Relaxed structures from a DFT study of star-C4 adsorbed on Si-terminated TaSi2(10-12)

They can include metastable forms and reference structures, such as a clean host or a free molecule. Learned potentials proposed many of the starting structures, and made any amorphous part.

A slab (C4Si60Ta27), relaxed in rev-vdW-DF2 with the first 45 atoms held:
91
Lattice="14.3049 0 0 -4.6427 10.6756 0 0 0 22.5" pbc="T T F"
Si 10.787 1.638 6
Si 6.519 2.264 6.038
Si -0.298 5.197 6
Si 9.74 5.822 6.038
Si 2.923 8.755 6
Si -1.344 9.381 6.038
Si 13.721 0.529 6.488
Si 2.636 4.087 6.488
Si 5.857 7.646 6.488
Ta 8.317 0.564 6.88
Si 4.068 1.101 6.86
Ta 11.538 4.123 6.88
Si 7.289 4.66 6.86
Ta 0.454 7.681 6.88
Si 10.509 8.218 6.86
Ta 0.257 3.004 7.31
Ta 3.478 6.563 7.31
Ta 6.698 10.121 7.31
Ta 1.67 0.107 7.74
Ta 4.891 3.665 7.74
Ta 8.112 7.224 7.74
Si 9.069 3.049 7.759
Si -2.015 6.607 7.759
Si 1.205 10.166 7.759
Si 12.182 1.921 8.132
Si 1.098 5.48 8.132
Si 4.319 9.038 8.132
Si 6.761 2.045 8.581
Si 2.493 2.671 8.62
Si 9.981 5.604 8.581
Si 5.714 6.229 8.62
Si -1.103 9.162 8.581
Si 8.935 9.788 8.62
Si 9.695 0.936 9.069
Si -1.389 4.494 9.069
Si 1.831 8.053 9.069
Si 0.042 1.508 9.442
Si 3.263 5.067 9.442
Si 6.483 8.625 9.442
Ta 4.291 0.971 9.461
Ta 7.512 4.53 9.461
Ta 10.733 8.088 9.461
Ta 10.536 3.411 9.891
Ta -0.548 6.97 9.891
Ta 2.672 10.528 9.891
Ta 11.952 0.524 10.33
Si 5.045 3.444 10.305
Ta 0.872 4.081 10.303
Si 8.271 7.014 10.338
Ta 4.077 7.638 10.319
Si -2.814 10.543 10.309
Si 8.178 2.325 10.678
Si 11.405 5.867 10.699
Si 0.313 9.438 10.7
Si 2.719 2.444 11.224
Si 12.782 3.075 11.153
Si 1.694 6.652 11.171
Si 9.18 9.59 11.204
Si 4.89 10.201 11.204
Si 5.902 5.999 11.264
Si 5.631 1.338 11.721
Si 8.867 4.925 11.712
Si -2.244 8.46 11.73
Ta 0.328 1.44 12.007
Ta 3.468 4.936 12.009
Ta 6.694 8.536 12.021
Si 10.394 1.943 12.163
Si -0.701 5.52 12.187
Si 2.542 9.026 12.224
Ta 3.318 0.218 12.386
Ta 6.546 3.73 12.384
Ta 9.685 7.396 12.511
Ta 7.912 0.926 12.807
Ta 0.024 8.034 12.84
Si 1.111 3.92 12.934
Ta 11.126 4.489 12.852
Si 12.44 0.552 12.999
Si 4.218 7.237 13.037
Si 4.124 2.649 13.238
Si -3.686 9.841 13.242
Si 7.332 5.902 13.387
Si -1.23 2.996 13.579
Si 8.89 3.274 13.649
Si 1.735 6.277 13.591
Si -2.238 6.88 13.646
Si 1.009 10.419 13.621
C 7.912 7.595 13.794
Si 5.01 10.053 13.813
C 6.921 9.947 13.911
C 5.424 8.21 14.004
C 6.877 8.507 14.21

A slab (C4Si60Ta27), relaxed in rev-vdW-DF2 with the first 45 atoms held:
91
Lattice="14.3049 0 0 -4.6427 10.6756 0 0 0 22.5" pbc="T T F"
Si 10.787 1.638 6
Si 6.519 2.264 6.038
Si -0.298 5.197 6
Si 9.74 5.822 6.038
Si 2.923 8.755 6
Si -1.344 9.381 6.038
Si 13.721 0.529 6.488
Si 2.636 4.087 6.488
Si 5.857 7.646 6.488
Ta 8.317 0.564 6.88
Si 4.068 1.101 6.86
Ta 11.538 4.123 6.88
Si 7.289 4.66 6.86
Ta 0.454 7.681 6.88
Si 10.509 8.218 6.86
Ta 0.257 3.004 7.31
Ta 3.478 6.563 7.31
Ta 6.698 10.121 7.31
Ta 1.67 0.107 7.74
Ta 4.891 3.665 7.74
Ta 8.112 7.224 7.74
Si 9.069 3.049 7.759
Si -2.015 6.607 7.759
Si 1.205 10.166 7.759
Si 12.182 1.921 8.132
Si 1.098 5.48 8.132
Si 4.319 9.038 8.132
Si 6.761 2.045 8.581
Si 2.493 2.671 8.62
Si 9.981 5.604 8.581
Si 5.714 6.229 8.62
Si -1.103 9.162 8.581
Si 8.935 9.788 8.62
Si 9.695 0.936 9.069
Si -1.389 4.494 9.069
Si 1.831 8.053 9.069
Si 0.042 1.508 9.442
Si 3.263 5.067 9.442
Si 6.483 8.625 9.442
Ta 4.291 0.971 9.461
Ta 7.512 4.53 9.461
Ta 10.733 8.088 9.461
Ta 10.536 3.411 9.891
Ta -0.548 6.97 9.891
Ta 2.672 10.528 9.891
Ta 11.947 0.518 10.309
Si 5.041 3.433 10.311
Ta 0.864 4.081 10.298
Si 8.281 6.991 10.328
Ta 4.076 7.628 10.311
Si -2.794 10.566 10.325
Si 8.178 2.315 10.702
Si 11.394 5.882 10.705
Si 0.311 9.435 10.701
Si 5.944 5.991 11.138
Si 2.716 2.462 11.247
Si 12.76 3.095 11.165
Si 1.695 6.63 11.159
Si 9.191 9.602 11.157
Si 4.919 10.184 11.222
Si 5.662 1.329 11.729
Si 8.831 4.918 11.74
Si -2.288 8.497 11.797
Ta 0.288 1.464 11.986
Ta 3.508 4.963 12.047
Ta 6.727 8.48 11.972
Si 10.364 1.93 12.203
Si -0.685 5.516 12.17
Si 2.492 9.038 12.153
Ta 3.335 0.227 12.418
Ta 6.533 3.744 12.384
Ta 9.685 7.385 12.527
Ta 0.019 8.051 12.849
Ta 7.951 0.885 12.851
Si 1.129 3.954 12.929
Ta 11.116 4.507 12.857
Si 12.319 0.627 13.003
Si 4.366 7.483 13.008
Si 4.136 2.641 13.248
Si -3.668 10.049 13.365
Si 6.528 6.073 13.51
Si -1.214 3.022 13.598
Si 8.872 3.3 13.646
Si 1.901 6.476 13.58
Si 1.04 10.416 13.64
Si -2.173 6.809 13.663
C 7.814 7.333 13.733
Si 5.127 9.777 13.769
C 7.062 9.765 13.865
C 8.07 8.707 14.099
C 9.511 8.857 14.108

A slab (C4Si60Ta27), relaxed in rev-vdW-DF2 with the first 45 atoms held:
91
Lattice="14.3049 0 0 -4.6427 10.6756 0 0 0 22.5" pbc="T T F"
Si 10.787 1.638 6
Si 6.519 2.264 6.038
Si -0.298 5.197 6
Si 9.74 5.822 6.038
Si 2.923 8.755 6
Si -1.344 9.381 6.038
Si 13.721 0.529 6.488
Si 2.636 4.087 6.488
Si 5.857 7.646 6.488
Ta 8.317 0.564 6.88
Si 4.068 1.101 6.86
Ta 11.538 4.123 6.88
Si 7.289 4.66 6.86
Ta 0.454 7.681 6.88
Si 10.509 8.218 6.86
Ta 0.257 3.004 7.31
Ta 3.478 6.563 7.31
Ta 6.698 10.121 7.31
Ta 1.67 0.107 7.74
Ta 4.891 3.665 7.74
Ta 8.112 7.224 7.74
Si 9.069 3.049 7.759
Si -2.015 6.607 7.759
Si 1.205 10.166 7.759
Si 12.182 1.921 8.132
Si 1.098 5.48 8.132
Si 4.319 9.038 8.132
Si 6.761 2.045 8.581
Si 2.493 2.671 8.62
Si 9.981 5.604 8.581
Si 5.714 6.229 8.62
Si -1.103 9.162 8.581
Si 8.935 9.788 8.62
Si 9.695 0.936 9.069
Si -1.389 4.494 9.069
Si 1.831 8.053 9.069
Si 0.042 1.508 9.442
Si 3.263 5.067 9.442
Si 6.483 8.625 9.442
Ta 4.291 0.971 9.461
Ta 7.512 4.53 9.461
Ta 10.733 8.088 9.461
Ta 10.536 3.411 9.891
Ta -0.548 6.97 9.891
Ta 2.672 10.528 9.891
Ta 11.951 0.51 10.329
Si 5.048 3.434 10.309
Ta 0.867 4.077 10.336
Si 8.262 7.005 10.307
Ta 4.089 7.646 10.309
Si -2.799 10.572 10.332
Si 8.172 2.326 10.699
Si 11.407 5.879 10.678
Si 0.341 9.419 10.679
Si 2.747 2.466 11.2
Si 12.75 3.058 11.202
Si 5.927 6.016 11.231
Si 1.69 6.638 11.17
Si 9.154 9.54 11.198
Si 4.907 10.215 11.175
Si 5.639 1.345 11.716
Si 8.836 4.92 11.71
Si -2.197 8.451 11.658
Ta 0.277 1.345 12.005
Ta 3.52 4.981 12.027
Ta 6.699 8.533 12.007
Si 10.358 1.959 12.223
Si -0.68 5.496 12.248
Si 2.523 9.076 12.198
Ta 6.538 3.789 12.389
Ta 9.768 7.314 12.378
Ta 3.28 0.267 12.495
Ta 11.101 4.53 12.822
Ta 7.892 0.933 12.851
Si 4.338 7.479 12.942
Ta 0.038 8.065 12.852
Si 1.306 4.027 13.015
Si 11.997 0.318 13.062
Si 4.21 2.71 13.244
Si 7.346 6.234 13.235
Si 8.852 3.35 13.643
Si 1.944 6.511 13.6
Si 10.1 9.588 13.556
Si 4.977 9.86 13.603
Si -2.229 6.914 13.651
Si 1.008 10.455 13.651
C 1.637 0.474 13.76
Si -1.395 3.221 13.789
C 0.383 2.704 13.938
C 13.621 0.425 13.955
C 0.504 1.282 14.187

A slab (C4Si60Ta27), relaxed in rev-vdW-DF2 with the first 45 atoms held:
91
Lattice="14.3049 0 0 -4.6427 10.6756 0 0 0 22.5" pbc="T T F"
Si 10.787 1.638 6
Si 6.519 2.264 6.038
Si -0.298 5.197 6
Si 9.74 5.822 6.038
Si 2.923 8.755 6
Si -1.344 9.381 6.038
Si 13.721 0.529 6.488
Si 2.636 4.087 6.488
Si 5.857 7.646 6.488
Ta 8.317 0.564 6.88
Si 4.068 1.101 6.86
Ta 11.538 4.123 6.88
Si 7.289 4.66 6.86
Ta 0.454 7.681 6.88
Si 10.509 8.218 6.86
Ta 0.257 3.004 7.31
Ta 3.478 6.563 7.31
Ta 6.698 10.121 7.31
Ta 1.67 0.107 7.74
Ta 4.891 3.665 7.74
Ta 8.112 7.224 7.74
Si 9.069 3.049 7.759
Si -2.015 6.607 7.759
Si 1.205 10.166 7.759
Si 12.182 1.921 8.132
Si 1.098 5.48 8.132
Si 4.319 9.038 8.132
Si 6.761 2.045 8.581
Si 2.493 2.671 8.62
Si 9.981 5.604 8.581
Si 5.714 6.229 8.62
Si -1.103 9.162 8.581
Si 8.935 9.788 8.62
Si 9.695 0.936 9.069
Si -1.389 4.494 9.069
Si 1.831 8.053 9.069
Si 0.042 1.508 9.442
Si 3.263 5.067 9.442
Si 6.483 8.625 9.442
Ta 4.291 0.971 9.461
Ta 7.512 4.53 9.461
Ta 10.733 8.088 9.461
Ta 10.536 3.411 9.891
Ta -0.548 6.97 9.891
Ta 2.672 10.528 9.891
Ta 11.938 0.516 10.308
Si 5.043 3.445 10.343
Ta 0.857 4.068 10.296
Si 8.262 6.988 10.324
Ta 4.091 7.629 10.301
Si -2.808 10.555 10.308
Si 8.198 2.324 10.703
Si 11.364 5.883 10.693
Si 0.344 9.403 10.675
Si 2.704 2.464 11.15
Si 12.762 3.086 11.213
Si 1.711 6.628 11.171
Si 9.143 9.568 11.19
Si 4.926 10.181 11.156
Si 5.898 5.992 11.273
Si 5.718 1.335 11.626
Si 8.882 4.911 11.726
Si -2.251 8.49 11.732
Ta 0.263 1.377 11.965
Ta 6.727 8.509 12.049
Ta 3.439 4.835 12.091
Si -0.825 5.572 12.146
Si 10.375 1.906 12.15
Si 2.555 9.066 12.191
Ta 3.363 0.221 12.385
Ta 6.579 3.764 12.403
Ta 9.765 7.358 12.421
Ta 7.931 0.899 12.845
Ta 11.149 4.462 12.843
Si 4.353 7.407 12.919
Ta 0.04 8.096 12.854
Si 12.244 0.336 12.988
Si 1.033 4.391 12.971
C 2.935 2.559 13.17
Si 7.344 6.188 13.252
Si -4.196 9.774 13.468
Si 8.923 3.283 13.646
Si 2.002 6.605 13.635
Si 5.065 9.916 13.576
C 1.638 0.516 13.652
Si 4.711 2.38 13.654
Si -2.21 6.884 13.681
Si 0.989 10.495 13.697
C 1.639 1.962 13.756
Si 12.891 2.659 13.759
C 0.485 2.815 13.808

A slab (C4Si60Ta27), relaxed in rev-vdW-DF2 with the first 45 atoms held:
91
Lattice="14.3049 0 0 -4.6427 10.6756 0 0 0 22.5" pbc="T T F"
Si 10.787 1.638 6
Si 6.519 2.264 6.038
Si -0.298 5.197 6
Si 9.74 5.822 6.038
Si 2.923 8.755 6
Si -1.344 9.381 6.038
Si 13.721 0.529 6.488
Si 2.636 4.087 6.488
Si 5.857 7.646 6.488
Ta 8.317 0.564 6.88
Si 4.068 1.101 6.86
Ta 11.538 4.123 6.88
Si 7.289 4.66 6.86
Ta 0.454 7.681 6.88
Si 10.509 8.218 6.86
Ta 0.257 3.004 7.31
Ta 3.478 6.563 7.31
Ta 6.698 10.121 7.31
Ta 1.67 0.107 7.74
Ta 4.891 3.665 7.74
Ta 8.112 7.224 7.74
Si 9.069 3.049 7.759
Si -2.015 6.607 7.759
Si 1.205 10.166 7.759
Si 12.182 1.921 8.132
Si 1.098 5.48 8.132
Si 4.319 9.038 8.132
Si 6.761 2.045 8.581
Si 2.493 2.671 8.62
Si 9.981 5.604 8.581
Si 5.714 6.229 8.62
Si -1.103 9.162 8.581
Si 8.935 9.788 8.62
Si 9.695 0.936 9.069
Si -1.389 4.494 9.069
Si 1.831 8.053 9.069
Si 0.042 1.508 9.442
Si 3.263 5.067 9.442
Si 6.483 8.625 9.442
Ta 4.291 0.971 9.461
Ta 7.512 4.53 9.461
Ta 10.733 8.088 9.461
Ta 10.536 3.411 9.891
Ta -0.548 6.97 9.891
Ta 2.672 10.528 9.891
Ta 11.939 0.525 10.304
Si 5.019 3.452 10.284
Ta 0.865 4.066 10.338
Si 8.285 7.02 10.306
Ta 4.088 7.635 10.315
Si -2.826 10.56 10.307
Si 8.21 2.284 10.68
Si 11.412 5.877 10.709
Si 0.315 9.436 10.691
Si 2.745 2.45 11.196
Si 12.782 3.085 11.192
Si 5.969 6.076 11.205
Si 1.73 6.603 11.179
Si 4.91 10.183 11.16
Si 9.141 9.582 11.251
Si 5.639 1.319 11.634
Si 8.926 4.934 11.644
Si -2.225 8.469 11.725
Ta 0.27 1.393 12.042
Ta 6.711 8.559 12.017
Si 10.389 1.944 12.192
Ta 6.604 3.781 12.25
Ta 3.639 4.93 12.162
Si -0.67 5.48 12.188
Si 2.568 9.018 12.218
Ta 3.316 0.197 12.365
Ta 9.758 7.351 12.384
Ta 0.061 7.998 12.82
Si 12.186 0.303 12.93
Ta 11.125 4.473 12.879
Ta 7.82 1.096 12.973
Si 1.292 3.724 13.041
Si 4.395 7.414 12.981
Si 7.367 6.385 13.282
Si -3.759 9.761 13.259
Si 3.572 2.501 13.5
Si 12.833 2.709 13.6
Si 1.618 6.122 13.599
Si -2.207 6.849 13.61
Si 4.881 9.825 13.596
Si 0.971 10.353 13.56
C 4.873 3.813 13.718
Si 8.77 3.734 13.957
C 7.026 2.544 14.186
C 7.176 4.819 14.249
C 6.18 3.756 14.38
